Relaxed structures from a DFT study of these cases:
- a single Cu adatom on TiN(111), with a full layer of NH in the places of the next N
- a 2-atom Cu cluster on TiN(111), with a full layer of NH in the places of the next N
- a 3-atom Cu cluster on TiN(111), with a full layer of NH in the places of the next N
- a 4-atom Cu cluster on TiN(111), with a full layer of NH in the places of the next N
- a 5-atom Cu cluster on TiN(111), with a full layer of NH in the places of the next N
- a 6-atom Cu cluster on TiN(111), with a full layer of NH in the places of the next N

They can include metastable forms and reference structures, such as a clean host or a free molecule. Learned potentials proposed many of the starting structures, and made any amorphous part.

A slab (Cu5H12N48O12Ti48), relaxed in r2SCAN+rVV10 with the first 48 atoms held:
125
Lattice="10.3475 0 0 -5.1737 8.9612 0 0 0 28.9" pbc="T T F"
O 1.725 0 2
O 6.898 0 2
O -0.862 1.494 2
O 4.311 1.494 2
O 1.725 2.987 2
O 6.898 2.987 2
O -0.862 4.481 2
O 4.311 4.481 2
O -3.449 5.974 2
O 1.725 5.974 2
O -0.862 7.468 2
O 4.311 7.468 2
Ti 3.449 0 2.95
Ti 8.623 0 2.95
Ti 0.862 1.494 2.95
Ti 6.036 1.494 2.95
Ti -1.725 2.987 2.95
Ti 3.449 2.987 2.95
Ti 0.862 4.481 2.95
Ti 6.036 4.481 2.95
Ti -1.725 5.974 2.95
Ti 3.449 5.974 2.95
Ti -4.312 7.468 2.95
Ti 0.862 7.468 2.95
N 0 0 4.17
N 5.174 0 4.17
N 2.587 1.494 4.17
N 7.761 1.494 4.17
N 0 2.987 4.17
N 5.174 2.987 4.17
N -2.587 4.481 4.17
N 2.587 4.481 4.17
N 0 5.974 4.17
N 5.174 5.974 4.17
N -2.587 7.468 4.17
N 2.587 7.468 4.17
Ti 1.725 0 5.389
Ti 6.898 0 5.389
Ti -0.862 1.494 5.389
Ti 4.311 1.494 5.389
Ti 1.725 2.987 5.389
Ti 6.898 2.987 5.389
Ti -0.862 4.481 5.389
Ti 4.311 4.481 5.389
Ti -3.449 5.974 5.389
Ti 1.725 5.974 5.389
Ti -0.862 7.468 5.389
Ti 4.311 7.468 5.389
N 3.448 0.005 6.605
N 0.862 1.494 6.614
N 6.041 1.495 6.604
N -1.72 2.986 6.611
N 3.449 2.986 6.607
N 0.861 4.476 6.611
N 6.037 4.48 6.601
N -1.726 5.976 6.602
N 3.446 5.97 6.604
N 0.861 7.466 6.601
N 6.033 7.471 6.605
N 3.45 8.96 6.607
Ti 10.336 0 7.841
Ti 2.592 1.503 7.841
Ti 7.771 1.49 7.835
Ti 5.187 2.988 7.818
Ti -2.591 4.492 7.819
Ti 2.584 4.469 7.835
Ti -0.009 5.983 7.819
Ti 5.172 5.97 7.809
Ti -2.588 7.47 7.811
Ti 2.579 7.456 7.819
Ti 0.003 8.96 7.809
Ti 0.006 2.976 7.863
N 1.715 0.016 9.049
N 4.318 1.498 9.042
N 6.899 2.989 9.039
N -0.864 4.483 9.042
N 4.314 4.473 9.042
N -3.449 5.976 9.042
N 1.722 5.974 9.04
N -0.864 7.468 9.042
N 4.304 7.465 9.042
N 1.73 8.955 9.042
N -0.858 1.486 9.083
N 1.729 2.98 9.083
Ti 6.006 1.486 10.241
Ti 8.589 2.986 10.249
Ti 0.881 4.51 10.25
Ti 3.471 5.996 10.241
Ti -4.29 7.446 10.234
Ti -1.716 8.932 10.234
Ti 0.868 1.484 10.318
Ti 3.457 2.988 10.296
Ti 6.03 4.471 10.275
Ti -1.714 5.956 10.283
Ti 0.874 7.468 10.275
Ti 3.445 8.955 10.296
N 5.176 5.975 11.341
N -2.587 7.467 11.34
N -0.002 8.96 11.341
N 2.605 1.468 11.406
N 7.746 1.495 11.393
N -0.035 3.048 11.442
N 5.184 2.98 11.357
N -2.586 4.478 11.355
N 2.593 4.494 11.393
N 0.002 5.972 11.355
N 2.588 7.455 11.357
N 5.186 8.932 11.406
H -0.354 3.597 12.245
H 2.845 1.034 12.299
H 7.259 1.537 12.29
H 2.8 4.934 12.291
H -4.904 8.506 12.299
H 5.126 2.985 12.372
H 7.713 4.455 12.37
H 0.047 6.003 12.37
H 5.194 5.969 12.357
H -2.561 7.423 12.354
H 2.614 7.507 12.372
H -0.005 8.942 12.357
Cu 9.473 1.41 12.56
Cu 1.8 2.955 12.56
Cu 0.542 2.046 14.372
Cu 8.868 1.014 14.748
Cu 2.449 3.279 14.747

A slab (Cu5H12N48O12Ti48), relaxed in r2SCAN+rVV10 with the first 48 atoms held:
125
Lattice="10.3475 0 0 -5.1737 8.9612 0 0 0 28.9" pbc="T T F"
O 1.725 0 2
O 6.898 0 2
O -0.862 1.494 2
O 4.311 1.494 2
O 1.725 2.987 2
O 6.898 2.987 2
O -0.862 4.481 2
O 4.311 4.481 2
O -3.449 5.974 2
O 1.725 5.974 2
O -0.862 7.468 2
O 4.311 7.468 2
Ti 3.449 0 2.95
Ti 8.623 0 2.95
Ti 0.862 1.494 2.95
Ti 6.036 1.494 2.95
Ti -1.725 2.987 2.95
Ti 3.449 2.987 2.95
Ti 0.862 4.481 2.95
Ti 6.036 4.481 2.95
Ti -1.725 5.974 2.95
Ti 3.449 5.974 2.95
Ti -4.312 7.468 2.95
Ti 0.862 7.468 2.95
N 0 0 4.17
N 5.174 0 4.17
N 2.587 1.494 4.17
N 7.761 1.494 4.17
N 0 2.987 4.17
N 5.174 2.987 4.17
N -2.587 4.481 4.17
N 2.587 4.481 4.17
N 0 5.974 4.17
N 5.174 5.974 4.17
N -2.587 7.468 4.17
N 2.587 7.468 4.17
Ti 1.725 0 5.389
Ti 6.898 0 5.389
Ti -0.862 1.494 5.389
Ti 4.311 1.494 5.389
Ti 1.725 2.987 5.389
Ti 6.898 2.987 5.389
Ti -0.862 4.481 5.389
Ti 4.311 4.481 5.389
Ti -3.449 5.974 5.389
Ti 1.725 5.974 5.389
Ti -0.862 7.468 5.389
Ti 4.311 7.468 5.389
N 8.625 0 6.614
N 0.861 1.493 6.603
N 6.037 1.491 6.612
N 3.448 2.986 6.601
N 8.618 2.987 6.607
N 0.858 4.484 6.6
N 6.033 4.48 6.604
N -1.725 5.977 6.605
N 3.448 5.978 6.609
N -4.31 7.47 6.608
N 0.866 7.471 6.612
N -1.72 8.959 6.606
Ti 2.592 1.487 7.818
Ti 7.754 1.489 7.841
Ti -0.006 2.994 7.809
Ti 5.163 2.994 7.819
Ti 2.576 4.469 7.809
Ti 7.753 4.489 7.822
Ti -0.004 5.97 7.824
Ti 5.179 5.981 7.829
Ti -2.58 7.473 7.83
Ti -5.162 8.96 7.838
Ti 0.005 8.96 7.84
Ti 2.583 7.483 7.855
N 4.316 1.494 9.049
N 9.477 1.488 9.042
N 1.722 2.99 9.035
N 6.891 2.984 9.041
N -0.865 4.482 9.043
N 4.311 4.475 9.032
N 1.714 5.978 9.038
N -3.444 8.954 9.05
N 6.907 0.004 9.092
N -3.45 5.978 9.05
N -0.86 7.468 9.052
N 4.329 7.482 9.061
Ti 3.417 0.017 10.243
Ti 0.874 1.534 10.207
Ti -1.703 3.008 10.244
Ti 3.467 5.95 10.204
Ti 8.645 0.007 10.324
Ti 6.036 1.501 10.299
Ti 3.454 2.989 10.274
Ti 0.866 4.504 10.28
Ti 6.05 4.461 10.271
Ti -1.733 5.97 10.26
Ti 0.836 7.466 10.295
Ti 6.039 7.451 10.286
N 2.576 1.502 11.345
N 0.002 2.991 11.336
N 2.591 4.49 11.339
N 7.764 4.468 11.341
N 0.01 0.02 11.436
N 5.155 0.006 11.444
N 7.761 1.529 11.396
N 5.166 2.995 11.361
N 5.163 5.941 11.35
N -0.008 5.975 11.366
N 2.584 7.404 11.378
N -2.59 7.464 11.464
H 0.517 0.571 12.144
H 2.565 6.867 12.248
H 4.668 0.082 12.339
H 7.979 1.925 12.312
H 4.974 5.73 12.336
H -2.015 7.449 12.313
H 2.593 1.531 12.361
H 0.022 3.017 12.352
H 5.178 2.987 12.377
H -2.601 4.528 12.356
H 2.61 4.456 12.355
H -0.005 5.961 12.382
Cu 6.881 0.006 12.562
Cu -4.06 7.323 12.891
Cu 4.074 8.409 12.958
Cu 2.584 8.423 14.694
Cu 4.935 7.373 14.802

A slab (Cu5H12N48O12Ti48), relaxed in RPBE with the first 48 atoms held:
125
Lattice="10.3475 0 0 -5.1737 8.9612 0 0 0 28.9" pbc="T T F"
O 1.725 0 2
O 6.898 0 2
O -0.862 1.494 2
O 4.311 1.494 2
O 1.725 2.987 2
O 6.898 2.987 2
O -0.862 4.481 2
O 4.311 4.481 2
O -3.449 5.974 2
O 1.725 5.974 2
O -0.862 7.468 2
O 4.311 7.468 2
Ti 3.449 0 2.95
Ti 8.623 0 2.95
Ti 0.862 1.494 2.95
Ti 6.036 1.494 2.95
Ti -1.725 2.987 2.95
Ti 3.449 2.987 2.95
Ti 0.862 4.481 2.95
Ti 6.036 4.481 2.95
Ti -1.725 5.974 2.95
Ti 3.449 5.974 2.95
Ti -4.312 7.468 2.95
Ti 0.862 7.468 2.95
N 0 0 4.17
N 5.174 0 4.17
N 2.587 1.494 4.17
N 7.761 1.494 4.17
N 0 2.987 4.17
N 5.174 2.987 4.17
N -2.587 4.481 4.17
N 2.587 4.481 4.17
N 0 5.974 4.17
N 5.174 5.974 4.17
N -2.587 7.468 4.17
N 2.587 7.468 4.17
Ti 1.725 0 5.389
Ti 6.898 0 5.389
Ti -0.862 1.494 5.389
Ti 4.311 1.494 5.389
Ti 1.725 2.987 5.389
Ti 6.898 2.987 5.389
Ti -0.862 4.481 5.389
Ti 4.311 4.481 5.389
Ti -3.449 5.974 5.389
Ti 1.725 5.974 5.389
Ti -0.862 7.468 5.389
Ti 4.311 7.468 5.389
N 3.45 0 6.639
N 8.622 -0.001 6.636
N 0.863 1.494 6.636
N 6.036 1.493 6.64
N -1.725 2.988 6.639
N 3.45 2.987 6.64
N 0.862 4.481 6.64
N 6.036 4.48 6.641
N -1.725 5.974 6.64
N 3.449 5.974 6.639
N -4.312 7.467 6.636
N 0.862 7.468 6.641
Ti -0.001 -0.001 7.865
Ti 5.17 -0.001 7.883
Ti 2.587 1.494 7.875
Ti 7.761 1.492 7.876
Ti 0 2.988 7.875
Ti 5.174 2.985 7.881
Ti -2.586 4.477 7.883
Ti 2.587 4.481 7.881
Ti -0.002 5.973 7.881
Ti 5.174 5.974 7.876
Ti -2.589 7.467 7.876
Ti 2.586 7.468 7.876
N 6.899 0 9.119
N 4.312 1.493 9.125
N 9.483 1.494 9.112
N 1.725 2.988 9.117
N 6.898 2.988 9.124
N -0.863 4.481 9.125
N 4.309 4.481 9.123
N -3.45 5.975 9.119
N 1.726 5.972 9.123
N -0.861 7.468 9.124
N 4.311 7.466 9.115
N -3.448 8.96 9.113
Ti 0.859 1.488 10.349
Ti 3.454 0.002 10.387
Ti 8.632 0.001 10.366
Ti 6.048 1.498 10.384
Ti -1.725 2.992 10.386
Ti 3.445 2.976 10.385
Ti 0.855 4.471 10.385
Ti 6.029 4.491 10.383
Ti -1.727 5.987 10.384
Ti 3.448 5.972 10.393
Ti -4.315 7.476 10.366
Ti 0.875 7.467 10.383
N 0.002 0.003 11.455
N 5.182 0 11.467
N 2.582 1.488 11.465
N 7.765 1.494 11.466
N -0.002 2.981 11.465
N 5.174 2.988 11.467
N -2.591 4.488 11.467
N 2.583 4.474 11.47
N 0 5.974 11.467
N 5.171 5.976 11.467
N -2.589 7.472 11.466
N 2.589 7.467 11.467
H 0.022 0.04 12.486
H 7.823 1.423 12.489
H 2.487 1.464 12.487
H 0.023 2.886 12.487
H 5.17 2.997 12.487
H 2.588 4.482 12.491
H 7.745 4.493 12.489
H 0.011 5.976 12.487
H 5.199 6.049 12.494
H -2.679 7.487 12.489
H 2.638 7.528 12.494
H 0.019 8.954 12.489
Cu 1.425 0.084 14.894
Cu -0.636 1.282 14.895
Cu 4.509 7.821 14.881
Cu 7.638 0.008 14.969
Cu 6.519 6.613 14.96

A slab (Cu5H12N48O12Ti48), relaxed in PBEsol with the first 48 atoms held:
125
Lattice="10.3475 0 0 -5.1737 8.9612 0 0 0 28.9" pbc="T T F"
O 1.725 0 2
O 6.898 0 2
O -0.862 1.494 2
O 4.311 1.494 2
O 1.725 2.987 2
O 6.898 2.987 2
O -0.862 4.481 2
O 4.311 4.481 2
O -3.449 5.974 2
O 1.725 5.974 2
O -0.862 7.468 2
O 4.311 7.468 2
Ti 3.449 0 2.95
Ti 8.623 0 2.95
Ti 0.862 1.494 2.95
Ti 6.036 1.494 2.95
Ti -1.725 2.987 2.95
Ti 3.449 2.987 2.95
Ti 0.862 4.481 2.95
Ti 6.036 4.481 2.95
Ti -1.725 5.974 2.95
Ti 3.449 5.974 2.95
Ti -4.312 7.468 2.95
Ti 0.862 7.468 2.95
N 0 0 4.17
N 5.174 0 4.17
N 2.587 1.494 4.17
N 7.761 1.494 4.17
N 0 2.987 4.17
N 5.174 2.987 4.17
N -2.587 4.481 4.17
N 2.587 4.481 4.17
N 0 5.974 4.17
N 5.174 5.974 4.17
N -2.587 7.468 4.17
N 2.587 7.468 4.17
Ti 1.725 0 5.389
Ti 6.898 0 5.389
Ti -0.862 1.494 5.389
Ti 4.311 1.494 5.389
Ti 1.725 2.987 5.389
Ti 6.898 2.987 5.389
Ti -0.862 4.481 5.389
Ti 4.311 4.481 5.389
Ti -3.449 5.974 5.389
Ti 1.725 5.974 5.389
Ti -0.862 7.468 5.389
Ti 4.311 7.468 5.389
N 3.45 0 6.591
N 8.621 0 6.588
N 0.863 1.496 6.588
N 6.035 1.493 6.592
N -1.725 2.988 6.591
N 3.451 2.988 6.592
N 0.863 4.483 6.592
N 6.037 4.479 6.593
N -1.724 5.973 6.592
N 3.449 5.974 6.591
N -4.311 7.466 6.588
N 0.86 7.468 6.593
Ti 5.169 0 7.803
Ti 2.59 1.496 7.793
Ti 7.759 1.493 7.794
Ti 0.001 2.991 7.793
Ti 5.173 2.985 7.801
Ti -2.585 4.477 7.803
Ti 2.587 4.481 7.8
Ti -0.002 5.973 7.801
Ti 5.175 5.971 7.793
Ti -2.586 7.466 7.794
Ti 2.584 7.467 7.793
Ti 5.173 8.96 7.78
N 1.729 0 8.996
N 6.897 0 9.009
N -0.865 1.497 8.996
N 4.313 1.493 9.019
N 1.727 2.991 9.007
N 6.898 2.989 9.017
N -0.863 4.481 9.019
N 4.308 4.48 9.016
N -3.448 5.973 9.009
N 1.726 5.971 9.016
N -0.86 7.468 9.018
N 4.309 7.464 8.999
Ti 3.452 0.003 10.248
Ti 8.631 0 10.217
Ti 0.859 1.488 10.198
Ti 6.05 1.498 10.248
Ti -1.723 2.991 10.248
Ti 3.444 2.975 10.249
Ti 0.855 4.47 10.249
Ti 6.029 4.493 10.247
Ti -1.728 5.988 10.248
Ti -4.315 7.475 10.217
Ti 0.876 7.468 10.246
Ti 3.449 5.974 10.253
N 0 0.001 11.264
N 5.182 0 11.304
N 2.576 1.486 11.3
N 7.769 1.492 11.298
N -0.001 2.973 11.3
N 5.174 2.988 11.302
N -2.591 4.488 11.304
N 2.583 4.475 11.305
N 0.001 5.975 11.302
N 5.172 5.979 11.296
N -2.593 7.474 11.298
N 2.592 7.469 11.296
H 0.04 0.07 12.313
H 2.428 1.446 12.327
H 7.874 1.386 12.331
H 0.038 2.826 12.327
H 5.172 3.002 12.326
H 2.593 4.492 12.329
H 7.745 4.488 12.33
H 0.014 5.98 12.326
H 5.203 6.106 12.335
H -2.737 7.512 12.331
H 2.685 7.56 12.335
H 0.015 8.952 12.33
Cu 7.723 0.024 14.219
Cu 1.39 0.091 14.198
Cu -0.614 1.254 14.199
Cu -3.854 6.697 14.218
Cu 4.531 7.857 14.216

A slab (Cu5H12N48O12Ti48), relaxed in RPBE with the first 48 atoms held:
125
Lattice="10.3475 0 0 -5.1737 8.9612 0 0 0 28.9" pbc="T T F"
O 1.725 0 2
O 6.898 0 2
O -0.862 1.494 2
O 4.311 1.494 2
O 1.725 2.987 2
O 6.898 2.987 2
O -0.862 4.481 2
O 4.311 4.481 2
O -3.449 5.974 2
O 1.725 5.974 2
O -0.862 7.468 2
O 4.311 7.468 2
Ti 3.449 0 2.95
Ti 8.623 0 2.95
Ti 0.862 1.494 2.95
Ti 6.036 1.494 2.95
Ti -1.725 2.987 2.95
Ti 3.449 2.987 2.95
Ti 0.862 4.481 2.95
Ti 6.036 4.481 2.95
Ti -1.725 5.974 2.95
Ti 3.449 5.974 2.95
Ti -4.312 7.468 2.95
Ti 0.862 7.468 2.95
N 0 0 4.17
N 5.174 0 4.17
N 2.587 1.494 4.17
N 7.761 1.494 4.17
N 0 2.987 4.17
N 5.174 2.987 4.17
N -2.587 4.481 4.17
N 2.587 4.481 4.17
N 0 5.974 4.17
N 5.174 5.974 4.17
N -2.587 7.468 4.17
N 2.587 7.468 4.17
Ti 1.725 0 5.389
Ti 6.898 0 5.389
Ti -0.862 1.494 5.389
Ti 4.311 1.494 5.389
Ti 1.725 2.987 5.389
Ti 6.898 2.987 5.389
Ti -0.862 4.481 5.389
Ti 4.311 4.481 5.389
Ti -3.449 5.974 5.389
Ti 1.725 5.974 5.389
Ti -0.862 7.468 5.389
Ti 4.311 7.468 5.389
N 3.447 0.005 6.639
N 8.625 0 6.642
N 0.862 1.495 6.649
N 6.041 1.495 6.638
N -1.719 2.986 6.645
N 3.448 2.986 6.642
N 0.861 4.476 6.645
N 6.037 4.48 6.635
N -1.725 5.975 6.635
N 3.446 5.971 6.638
N -4.315 7.472 6.639
N 0.862 7.467 6.635
Ti 5.176 0 7.864
Ti 10.337 0.002 7.905
Ti 2.591 1.503 7.905
Ti 7.772 1.491 7.896
Ti 0.006 2.977 7.927
Ti 5.186 2.987 7.877
Ti -2.591 4.491 7.876
Ti 2.584 4.47 7.896
Ti -0.007 5.983 7.876
Ti 5.173 5.973 7.864
Ti -2.588 7.47 7.865
Ti 2.581 7.457 7.877
N 1.714 0.018 9.128
N 4.315 1.499 9.118
N 6.899 2.988 9.114
N -0.862 4.481 9.117
N 4.311 4.472 9.118
N -3.449 5.975 9.113
N 1.724 5.974 9.114
N -0.863 7.468 9.113
N 4.305 7.468 9.119
N 1.732 8.957 9.118
N -0.856 1.488 9.164
N 1.727 2.979 9.164
Ti 6.002 1.485 10.334
Ti 3.474 5.999 10.334
Ti -4.287 7.443 10.322
Ti -1.716 8.928 10.322
Ti 8.623 0.002 10.406
Ti 0.863 1.493 10.445
Ti 3.447 2.988 10.406
Ti 8.587 2.984 10.352
Ti 0.883 4.51 10.352
Ti 6.027 4.469 10.362
Ti -1.713 5.953 10.371
Ti 0.876 7.47 10.362
N 2.605 1.467 11.542
N 7.746 1.498 11.519
N 5.183 2.981 11.477
N 2.59 4.495 11.519
N 7.76 4.48 11.473
N 0.001 5.975 11.473
N 5.178 5.975 11.459
N -2.584 7.463 11.458
N 2.588 7.457 11.477
N 5.188 8.932 11.543
N -0.003 8.958 11.459
N -0.035 3.05 11.567
H 2.865 1.008 12.422
H 7.277 1.534 12.431
H -0.344 3.587 12.385
H 2.794 4.921 12.429
H -4.891 8.479 12.423
H 5.14 2.986 12.497
H 7.703 4.477 12.492
H 0.031 6.022 12.492
H 5.199 5.96 12.479
H -2.556 7.413 12.477
H 2.604 7.497 12.497
H -0.002 8.932 12.479
Cu 9.493 1.379 12.813
Cu 1.821 2.922 12.818
Cu 0.538 2.047 14.713
Cu 8.82 0.942 15.048
Cu 2.541 3.258 15.06

A slab (Cu5H12N48O12Ti48), relaxed in PBEsol with the first 48 atoms held:
125
Lattice="10.3475 0 0 -5.1737 8.9612 0 0 0 28.9" pbc="T T F"
O 1.725 0 2
O 6.898 0 2
O -0.862 1.494 2
O 4.311 1.494 2
O 1.725 2.987 2
O 6.898 2.987 2
O -0.862 4.481 2
O 4.311 4.481 2
O -3.449 5.974 2
O 1.725 5.974 2
O -0.862 7.468 2
O 4.311 7.468 2
Ti 3.449 0 2.95
Ti 8.623 0 2.95
Ti 0.862 1.494 2.95
Ti 6.036 1.494 2.95
Ti -1.725 2.987 2.95
Ti 3.449 2.987 2.95
Ti 0.862 4.481 2.95
Ti 6.036 4.481 2.95
Ti -1.725 5.974 2.95
Ti 3.449 5.974 2.95
Ti -4.312 7.468 2.95
Ti 0.862 7.468 2.95
N 0 0 4.17
N 5.174 0 4.17
N 2.587 1.494 4.17
N 7.761 1.494 4.17
N 0 2.987 4.17
N 5.174 2.987 4.17
N -2.587 4.481 4.17
N 2.587 4.481 4.17
N 0 5.974 4.17
N 5.174 5.974 4.17
N -2.587 7.468 4.17
N 2.587 7.468 4.17
Ti 1.725 0 5.389
Ti 6.898 0 5.389
Ti -0.862 1.494 5.389
Ti 4.311 1.494 5.389
Ti 1.725 2.987 5.389
Ti 6.898 2.987 5.389
Ti -0.862 4.481 5.389
Ti 4.311 4.481 5.389
Ti -3.449 5.974 5.389
Ti 1.725 5.974 5.389
Ti -0.862 7.468 5.389
Ti 4.311 7.468 5.389
N 3.447 0.005 6.593
N 8.624 0 6.595
N 0.862 1.495 6.602
N 6.041 1.494 6.592
N -1.719 2.986 6.599
N 3.449 2.986 6.595
N 0.861 4.476 6.599
N 6.038 4.48 6.589
N -1.725 5.975 6.59
N 3.446 5.971 6.592
N -4.314 7.472 6.593
N 0.862 7.466 6.589
Ti 10.337 0.001 7.821
Ti 2.591 1.503 7.821
Ti 7.77 1.49 7.815
Ti 0.006 2.978 7.843
Ti 5.185 2.989 7.798
Ti -2.591 4.492 7.8
Ti 2.585 4.471 7.815
Ti -0.008 5.983 7.8
Ti 5.174 5.971 7.789
Ti -2.588 7.469 7.791
Ti 2.58 7.459 7.798
Ti 0.004 8.96 7.789
N 1.714 0.019 9.02
N 4.316 1.499 9.01
N 6.9 2.989 9.008
N -0.863 4.482 9.011
N 4.314 4.473 9.01
N -3.449 5.976 9.01
N 1.722 5.974 9.008
N -0.864 7.468 9.01
N 4.305 7.466 9.01
N 1.73 8.955 9.01
N -0.857 1.487 9.053
N 1.728 2.979 9.053
Ti 6.005 1.486 10.196
Ti 8.586 2.984 10.209
Ti 0.884 4.511 10.209
Ti 6.03 4.471 10.226
Ti -1.713 5.954 10.236
Ti 3.472 5.998 10.196
Ti -4.289 7.445 10.19
Ti 0.874 7.468 10.226
Ti -1.715 8.93 10.19
Ti 0.867 1.485 10.284
Ti 3.457 2.989 10.253
Ti 3.444 8.956 10.253
N 5.183 2.98 11.314
N 7.761 4.477 11.313
N 0.003 5.971 11.313
N 5.178 5.976 11.297
N -2.586 7.466 11.297
N 2.588 7.456 11.314
N -0.003 8.959 11.297
N 2.609 1.462 11.369
N 7.734 1.494 11.354
N -0.045 3.066 11.418
N 2.6 4.504 11.354
N 5.191 8.926 11.369
H -0.385 3.654 12.197
H 2.857 1.016 12.266
H 7.236 1.538 12.256
H 5.109 2.984 12.337
H 7.7 4.449 12.335
H 2.812 4.957 12.256
H 0.058 6.011 12.335
H 5.197 5.964 12.321
H -2.556 7.415 12.319
H 2.622 7.522 12.337
H -4.894 8.489 12.265
H -0.002 8.936 12.321
Cu 9.476 1.424 12.441
Cu 1.787 2.96 12.441
Cu 0.532 2.065 14.278
Cu 8.86 1.04 14.648
Cu 2.428 3.304 14.646

A slab (Cu6H12N48O12Ti48), relaxed in r2SCAN+rVV10 with the first 48 atoms held:
126
Lattice="10.3475 0 0 -5.1737 8.9612 0 0 0 28.9" pbc="T T F"
O 1.725 0 2
O 6.898 0 2
O -0.862 1.494 2
O 4.311 1.494 2
O 1.725 2.987 2
O 6.898 2.987 2
O -0.862 4.481 2
O 4.311 4.481 2
O -3.449 5.974 2
O 1.725 5.974 2
O -0.862 7.468 2
O 4.311 7.468 2
Ti 3.449 0 2.95
Ti 8.623 0 2.95
Ti 0.862 1.494 2.95
Ti 6.036 1.494 2.95
Ti -1.725 2.987 2.95
Ti 3.449 2.987 2.95
Ti 0.862 4.481 2.95
Ti 6.036 4.481 2.95
Ti -1.725 5.974 2.95
Ti 3.449 5.974 2.95
Ti -4.312 7.468 2.95
Ti 0.862 7.468 2.95
N 0 0 4.17
N 5.174 0 4.17
N 2.587 1.494 4.17
N 7.761 1.494 4.17
N 0 2.987 4.17
N 5.174 2.987 4.17
N -2.587 4.481 4.17
N 2.587 4.481 4.17
N 0 5.974 4.17
N 5.174 5.974 4.17
N -2.587 7.468 4.17
N 2.587 7.468 4.17
Ti 1.725 0 5.389
Ti 6.898 0 5.389
Ti -0.862 1.494 5.389
Ti 4.311 1.494 5.389
Ti 1.725 2.987 5.389
Ti 6.898 2.987 5.389
Ti -0.862 4.481 5.389
Ti 4.311 4.481 5.389
Ti -3.449 5.974 5.389
Ti 1.725 5.974 5.389
Ti -0.862 7.468 5.389
Ti 4.311 7.468 5.389
N 3.449 0 6.609
N 8.623 0 6.607
N 0.863 1.492 6.608
N 6.036 1.494 6.607
N -1.724 2.987 6.607
N 3.45 2.988 6.607
N 0.863 4.481 6.607
N 6.037 4.482 6.608
N -1.724 5.974 6.608
N 3.449 5.974 6.607
N -4.312 7.468 6.609
N 0.861 7.468 6.608
Ti 5.176 0.005 7.827
Ti 10.343 -0.001 7.827
Ti 2.59 1.497 7.827
Ti 7.761 1.494 7.82
Ti -0.004 2.995 7.831
Ti 5.171 2.98 7.831
Ti -2.583 4.478 7.826
Ti 2.587 4.481 7.82
Ti 0 5.969 7.826
Ti 5.169 5.975 7.827
Ti -2.586 7.467 7.828
Ti 2.595 7.467 7.831
N 6.897 0.001 9.042
N -0.862 1.492 9.043
N 1.726 2.986 9.043
N 6.9 2.988 9.042
N 4.311 4.482 9.042
N -3.447 5.979 9.044
N 1.723 5.973 9.042
N -0.867 7.468 9.044
N -3.447 8.957 9.044
N 4.314 1.497 9.057
N -0.86 4.477 9.058
N 4.308 7.468 9.057
Ti 3.452 0.005 10.269
Ti 0.871 1.479 10.252
Ti 6.041 1.511 10.282
Ti -1.711 2.973 10.28
Ti 3.463 3.002 10.28
Ti 0.868 4.463 10.28
Ti 6.046 4.496 10.251
Ti -1.721 5.968 10.268
Ti 3.432 5.979 10.282
Ti 0.845 7.467 10.251
Ti 6.031 7.468 10.269
Ti 3.43 8.956 10.28
N -2.586 7.467 11.292
N 5.177 0.019 11.4
N 2.601 1.508 11.4
N 7.761 1.493 11.363
N 0.018 2.957 11.352
N 5.192 3.018 11.352
N -2.572 4.468 11.401
N 2.588 4.481 11.363
N 0.004 5.955 11.401
N 5.156 5.981 11.399
N 2.552 7.468 11.352
N 5.154 8.956 11.401
H -0.053 0.474 12.312
H 2.203 1.773 12.313
H 7.38 4.208 12.317
H 5.135 5.516 12.319
H 0.425 6.168 12.317
H -2.58 7.462 12.325
H 0.42 8.763 12.318
H 7.757 1.494 12.379
H -0.023 3.027 12.367
H 5.153 2.954 12.367
H 2.588 4.482 12.379
H 2.627 7.469 12.367
Cu 3.662 0.385 12.877
Cu -1.507 5.594 12.881
Cu 5.6 7.479 12.877
Cu -3.28 6.279 14.299
Cu -1.21 7.472 14.298
Cu -3.278 8.67 14.304
